Relaxed structures: P63/mmc K3P(0001) on P4mm BaTiO3(100)

3 cells of K3P(0001) on 5 of BaTiO3(100), with [11-20] along [011]; the film is strained by +0.6% and −3.5% in the plane and +0.9% along its normal. The learned potential PET-MAD placed the film on the substrate, for up to three pairs of terminations. DFT then relaxed up to 6 Å on each side of the interface, with the rest of the substrate held and the rest of the film rigid, and the same atoms of each slab alone.

The interface (25 Ba, 45 K, 75 O, 15 P and 25 Ti atoms), relaxed in r2SCAN+rVV10:
185
Lattice="3.9762 4.0379 0 -11.9285 8.0758 0 0 0 57.6" pbc="T T F"
Ba 0.01 0.02 6.848
O -1.995 1.968 6.802
Ba -3.966 4.058 6.848
Ba 0.01 4.058 6.848
O -5.971 6.006 6.802
O -1.995 6.006 6.802
Ba -7.943 8.096 6.848
Ba -3.966 8.096 6.848
O -9.947 10.044 6.802
O -5.971 10.044 6.802
O -0.008 1.98 8.713
Ti -1.972 2.074 8.695
Ti 2.004 2.074 8.695
O -1.99 3.969 8.705
O 1.986 3.969 8.705
O -7.961 6.018 8.713
O -3.985 6.017 8.713
O -0.009 6.017 8.713
Ti -5.949 6.112 8.695
Ti -1.972 6.112 8.695
O -9.942 8.007 8.705
O -5.966 8.007 8.705
O -1.99 8.007 8.705
O -7.961 10.056 8.713
Ti -5.949 10.15 8.695
O -1.99 1.972 10.743
O -5.966 6.01 10.743
O -1.99 6.01 10.743
O -9.943 10.048 10.743
O -5.966 10.048 10.743
Ba 0.004 0.014 10.753
Ba -3.973 4.052 10.753
Ba 0.004 4.052 10.753
Ba -7.949 8.089 10.753
Ba -3.973 8.089 10.753
O 0 1.974 12.713
Ti -1.988 2.087 12.713
Ti 1.988 2.087 12.713
O -1.988 3.953 12.713
O 1.988 3.953 12.713
O -7.952 6.012 12.713
O -3.976 6.012 12.713
O 0 6.012 12.713
Ti -5.964 6.125 12.713
Ti -1.988 6.125 12.713
O -9.94 7.991 12.713
O -5.964 7.991 12.713
O -1.988 7.991 12.713
O -7.952 10.05 12.713
Ti -5.964 10.163 12.713
Ba 0 0.013 14.701
O -1.988 1.974 14.701
Ba -3.976 4.051 14.701
Ba 0 4.051 14.701
O -5.964 6.012 14.701
O -1.988 6.012 14.701
Ba -7.952 8.088 14.701
Ba -3.976 8.088 14.701
O -9.94 10.05 14.701
O -5.964 10.05 14.701
O 0 1.974 16.689
Ti -1.988 2.087 16.689
Ti 1.988 2.087 16.689
O -1.988 3.953 16.689
O 1.988 3.953 16.689
O -7.952 6.012 16.689
O -3.976 6.012 16.689
O 0 6.012 16.689
Ti -5.964 6.125 16.689
Ti -1.988 6.125 16.689
O -9.94 7.991 16.689
O -5.964 7.991 16.689
O -1.988 7.991 16.689
O -7.952 10.05 16.689
Ti -5.964 10.163 16.689
Ba 0 0.013 18.677
O -1.988 1.974 18.677
Ba -3.976 4.051 18.677
Ba 0 4.051 18.677
O -5.964 6.012 18.677
O -1.988 6.012 18.677
Ba -7.952 8.088 18.677
Ba -3.976 8.088 18.677
O -9.94 10.05 18.677
O -5.964 10.05 18.677
Ti -1.982 2.102 20.606
Ti 1.988 2.087 20.598
Ti -5.893 6.098 20.599
Ti -5.932 10.126 20.596
O -0.031 1.942 20.688
O -1.99 3.925 20.689
O 1.957 3.926 20.692
O -7.996 5.985 20.705
O -4.019 6.02 20.678
O 0.021 6.009 20.682
Ti -1.933 6.156 20.732
O -9.972 7.946 20.689
O -5.991 7.97 20.678
O -1.984 8.041 20.686
O -8.002 10.017 20.682
O -1.988 6.025 22.553
Ba 3.94 4.007 22.661
O -5.94 6.025 22.747
Ba -7.959 8.006 22.664
Ba -3.879 8.034 22.746
O -9.988 10.015 22.669
O -6.02 9.976 22.679
O -2.013 1.962 22.751
Ba -3.923 4.048 22.826
Ba -0.086 4.114 22.771
Ti 1.948 2.009 24.468
Ti -5.978 10.048 24.48
Ti -1.98 2.036 24.588
Ti -5.816 6.082 24.568
O -10.059 7.873 24.699
O -0.012 1.847 24.776
O 1.933 3.837 24.751
O -8.121 5.939 24.759
O -3.991 6.093 24.798
O -6.061 7.947 24.798
O -8.089 9.928 24.751
O -1.95 3.807 24.862
O -5.959 4.115 24.859
O 0.011 6.004 24.915
Ti -1.927 6.316 25.3
K -8.118 7.938 26.458
K -7.952 11.941 26.579
K 0.085 3.894 26.704
K -4.275 8.349 26.902
K -3.26 3.501 27.252
P -2.057 6.308 27.615
P -0.959 1.609 28.961
P -6.897 8.488 29.085
K -9.525 10.492 29.452
K -5.131 5.921 29.598
K -0.084 4.719 30.063
K -9.855 7.101 30.222
K -0.62 1.454 32.109
K -1.945 6.838 32.109
K -7.247 8.184 32.109
K -2.831 3.707 33.804
P 0.248 4.634 33.804
P -5.054 5.98 33.804
P -10.356 7.326 33.804
K -4.156 9.091 33.804
K -9.458 10.437 33.804
K -0.619 1.454 35.498
K -1.945 6.838 35.498
K -7.246 8.183 35.498
K 0.27 4.584 37.139
K -5.032 5.93 37.139
K -10.333 7.276 37.139
P -0.597 1.401 38.834
K -2.82 3.676 38.832
P -1.922 6.785 38.834
P -7.224 8.131 38.834
K -4.145 9.06 38.832
K -9.447 10.406 38.832
K 0.271 4.584 40.528
K -5.03 5.93 40.528
K -10.332 7.276 40.528
K -0.62 1.454 42.168
K -1.945 6.838 42.168
K -7.247 8.184 42.168
K -2.831 3.707 43.863
P 0.248 4.634 43.863
P -5.054 5.98 43.863
P -10.356 7.326 43.863
K -4.156 9.091 43.863
K -9.458 10.437 43.863
K -0.619 1.454 45.557
K -1.945 6.838 45.557
K -7.246 8.183 45.557
K 0.281 4.564 47.212
K -5.021 5.91 47.212
K -10.322 7.256 47.212
P -0.577 1.362 48.917
K -2.803 3.641 48.936
P -1.902 6.745 48.917
P -7.204 8.091 48.917
K -4.129 9.024 48.936
K -9.43 10.37 48.936
K 0.268 4.62 50.709
K -5.033 5.966 50.709
K -10.335 7.312 50.709

The strained slab of P63/mmc K3P(0001) alone (45 K and 15 P atoms), relaxed in r2SCAN+rVV10:
60
Lattice="3.9762 4.0379 0 -11.9285 8.0758 0 0 0 38.4" pbc="T T F"
K 0.149 4.584 7.394
K -5.199 5.886 7.401
K -10.45 7.197 7.401
P -0.721 1.261 9.137
K -2.921 3.563 9.095
P -2.027 6.664 9.145
P -7.349 7.99 9.136
K -9.572 10.272 9.056
K -4.268 8.923 9.154
K 0.162 4.452 10.825
K -5.142 5.786 10.828
K -10.471 7.163 10.826
K -0.753 1.345 12.472
K -2.078 6.729 12.472
K -7.379 8.075 12.472
K -2.963 3.599 14.167
P 0.115 4.525 14.167
P -5.186 5.871 14.167
P -10.488 7.217 14.167
K -4.288 8.983 14.167
K -9.59 10.329 14.167
K -0.752 1.345 15.861
K -2.077 6.729 15.861
K -7.379 8.075 15.861
K 0.138 4.475 17.502
K -5.164 5.821 17.502
K -10.466 7.167 17.502
P -0.729 1.293 19.198
K -2.952 3.567 19.196
P -2.055 6.677 19.198
P -7.356 8.023 19.198
K -4.278 8.951 19.196
K -9.579 10.297 19.196
K 0.139 4.476 20.891
K -5.163 5.822 20.891
K -10.464 7.168 20.891
K -0.753 1.345 22.531
K -2.078 6.729 22.531
K -7.379 8.075 22.531
K -2.963 3.599 24.226
P 0.115 4.525 24.226
P -5.186 5.871 24.226
P -10.488 7.217 24.226
K -4.288 8.983 24.226
K -9.59 10.329 24.226
K -0.752 1.345 25.92
K -2.077 6.729 25.92
K -7.379 8.075 25.92
K 0.148 4.455 27.575
K -5.153 5.801 27.575
K -10.455 7.147 27.575
P -0.709 1.253 29.28
K -2.936 3.532 29.299
P -2.035 6.637 29.28
P -7.336 7.983 29.28
K -4.261 8.916 29.299
K -9.562 10.262 29.299
K 0.136 4.512 31.072
K -5.166 5.858 31.072
K -10.467 7.204 31.072

The interface (25 Ba, 45 K, 75 O, 15 P and 25 Ti atoms), relaxed in r2SCAN+rVV10:
185
Lattice="3.9762 4.0379 0 -11.9285 8.0758 0 0 0 57.6" pbc="T T F"
O 0.096 1.929 6.828
O -7.856 5.967 6.828
O -3.88 5.967 6.828
O 0.096 5.967 6.828
O -7.856 10.005 6.828
O -1.941 3.887 6.85
O 2.035 3.887 6.85
O -9.893 7.925 6.85
O -5.917 7.925 6.85
O -1.941 7.925 6.85
Ti -2.064 2.096 6.961
Ti 1.912 2.096 6.961
Ti -6.04 6.134 6.961
Ti -2.064 6.134 6.961
Ti -6.04 10.172 6.961
O -1.965 1.966 8.841
Ba -3.995 4.047 8.761
Ba -0.019 4.047 8.761
Ba 3.957 4.047 8.761
O -5.942 6.004 8.841
O -1.965 6.004 8.841
Ba -7.971 8.085 8.761
Ba -3.995 8.085 8.761
O -9.918 10.042 8.841
O -5.942 10.042 8.841
O 0.048 1.962 10.828
Ti -2.057 2.101 10.846
Ti 1.919 2.101 10.846
O -1.969 3.935 10.831
O 2.007 3.935 10.831
O -7.904 6 10.828
O -3.928 6 10.828
O 0.048 6 10.828
Ti -6.033 6.139 10.846
Ti -2.057 6.139 10.846
O -9.921 7.973 10.831
O -5.945 7.973 10.831
O -1.969 7.973 10.831
O -7.904 10.038 10.828
Ti -6.033 10.177 10.846
Ba 0 0.013 12.814
O -1.988 1.974 12.814
Ba -3.976 4.051 12.814
Ba 0 4.051 12.814
O -5.964 6.012 12.814
O -1.988 6.012 12.814
Ba -7.952 8.088 12.814
Ba -3.976 8.088 12.814
O -9.94 10.05 12.814
O -5.964 10.05 12.814
O 0 1.974 14.802
Ti -1.988 2.087 14.802
Ti 1.988 2.087 14.802
O -1.988 3.953 14.802
O 1.988 3.953 14.802
O -7.952 6.012 14.802
O -3.976 6.012 14.802
O 0 6.012 14.802
Ti -5.964 6.125 14.802
Ti -1.988 6.125 14.802
O -9.94 7.991 14.802
O -5.964 7.991 14.802
O -1.988 7.991 14.802
O -7.952 10.05 14.802
Ti -5.964 10.163 14.802
Ba 0 0.013 16.79
O -1.988 1.974 16.79
Ba -3.976 4.051 16.79
Ba 0 4.051 16.79
O -5.964 6.012 16.79
O -1.988 6.012 16.79
Ba -7.952 8.088 16.79
Ba -3.976 8.088 16.79
O -9.94 10.05 16.79
O -5.964 10.05 16.79
O 0 1.974 18.778
Ti -1.988 2.087 18.778
Ti 1.988 2.087 18.778
O -1.988 3.953 18.778
O 1.988 3.953 18.778
O -7.952 6.012 18.778
O -3.976 6.012 18.778
O 0 6.012 18.778
Ti -5.964 6.125 18.778
Ti -1.988 6.125 18.778
O -9.94 7.991 18.778
O -5.964 7.991 18.778
O -1.988 7.991 18.778
O -7.952 10.05 18.778
Ti -5.964 10.163 18.778
Ba 0.006 0.027 20.749
Ba -3.987 4.027 20.73
Ba 0.005 4.05 20.747
O -5.973 6.001 20.735
Ba -7.955 8.101 20.742
Ba -3.993 8.084 20.728
O -1.979 1.976 20.761
O -1.985 5.993 20.753
O -9.927 10.065 20.772
O -5.969 10.064 20.767
O -3.987 5.99 22.728
O -2.014 7.971 22.746
O 0.033 2.006 22.794
Ti -1.977 2.074 22.816
Ti 1.991 2.127 22.82
O -1.99 3.973 22.776
O 2.012 4.001 22.795
O -7.959 6.013 22.753
O 0.008 6.012 22.806
Ti -6.005 6.091 22.775
Ti -2.059 6.073 22.76
O -9.919 8.022 22.815
O -5.972 7.994 22.777
O -7.932 10.073 22.8
Ti -5.969 10.179 22.789
Ba -4.068 3.954 24.598
O -5.967 5.947 24.635
Ba -4.016 8.047 24.614
Ba -7.901 8.111 24.65
O -1.94 2 24.712
Ba -0.043 4.148 24.688
O -2.082 5.992 24.691
Ba -11.855 8.144 24.712
O -5.923 10.044 24.711
O -9.907 10.115 24.738
K -2.997 5.679 27.218
K 1.972 2.713 27.322
K -5.285 10.089 27.284
K -1.435 2.371 28.054
P -0.349 5.539 28.849
P -11.095 8.158 28.83
P -5.375 7.266 28.948
K -6.213 4.212 28.951
K -7.939 9.112 29.421
K 1.756 3.644 30.512
K -3.187 4.708 30.512
K -8.662 6.06 30.595
K -0.307 5.733 32.186
K -5.609 7.079 32.186
K -10.91 8.425 32.186
K -1.192 2.603 33.881
P 1.886 3.53 33.881
P -3.416 4.876 33.881
P -8.717 6.221 33.881
K -2.518 7.987 33.881
K -7.819 9.333 33.881
K -0.306 5.733 35.575
K -5.608 7.079 35.575
K -10.909 8.425 35.575
K 1.908 3.48 37.216
K -3.393 4.826 37.216
K -8.695 6.172 37.216
K -1.182 2.571 38.91
P -0.284 5.681 38.912
P -5.585 7.027 38.912
K -2.507 7.955 38.91
P -10.887 8.373 38.912
K -7.808 9.301 38.91
K 1.909 3.48 40.605
K -3.392 4.826 40.605
K -8.694 6.172 40.605
K -0.307 5.733 42.245
K -5.609 7.079 42.245
K -10.91 8.425 42.245
K -1.192 2.603 43.94
P 1.886 3.53 43.94
P -3.416 4.876 43.94
P -8.717 6.221 43.94
K -2.518 7.987 43.94
K -7.819 9.333 43.94
K -0.306 5.733 45.634
K -5.608 7.079 45.634
K -10.909 8.425 45.634
K 1.919 3.459 47.289
K -3.382 4.806 47.289
K -8.684 6.152 47.289
K -1.165 2.536 49.013
P -0.264 5.641 48.994
P -5.565 6.987 48.994
K -2.49 7.92 49.013
P -10.867 8.333 48.994
K -7.792 9.266 49.013
K 1.907 3.516 50.786
K -3.395 4.862 50.786
K -8.697 6.208 50.786
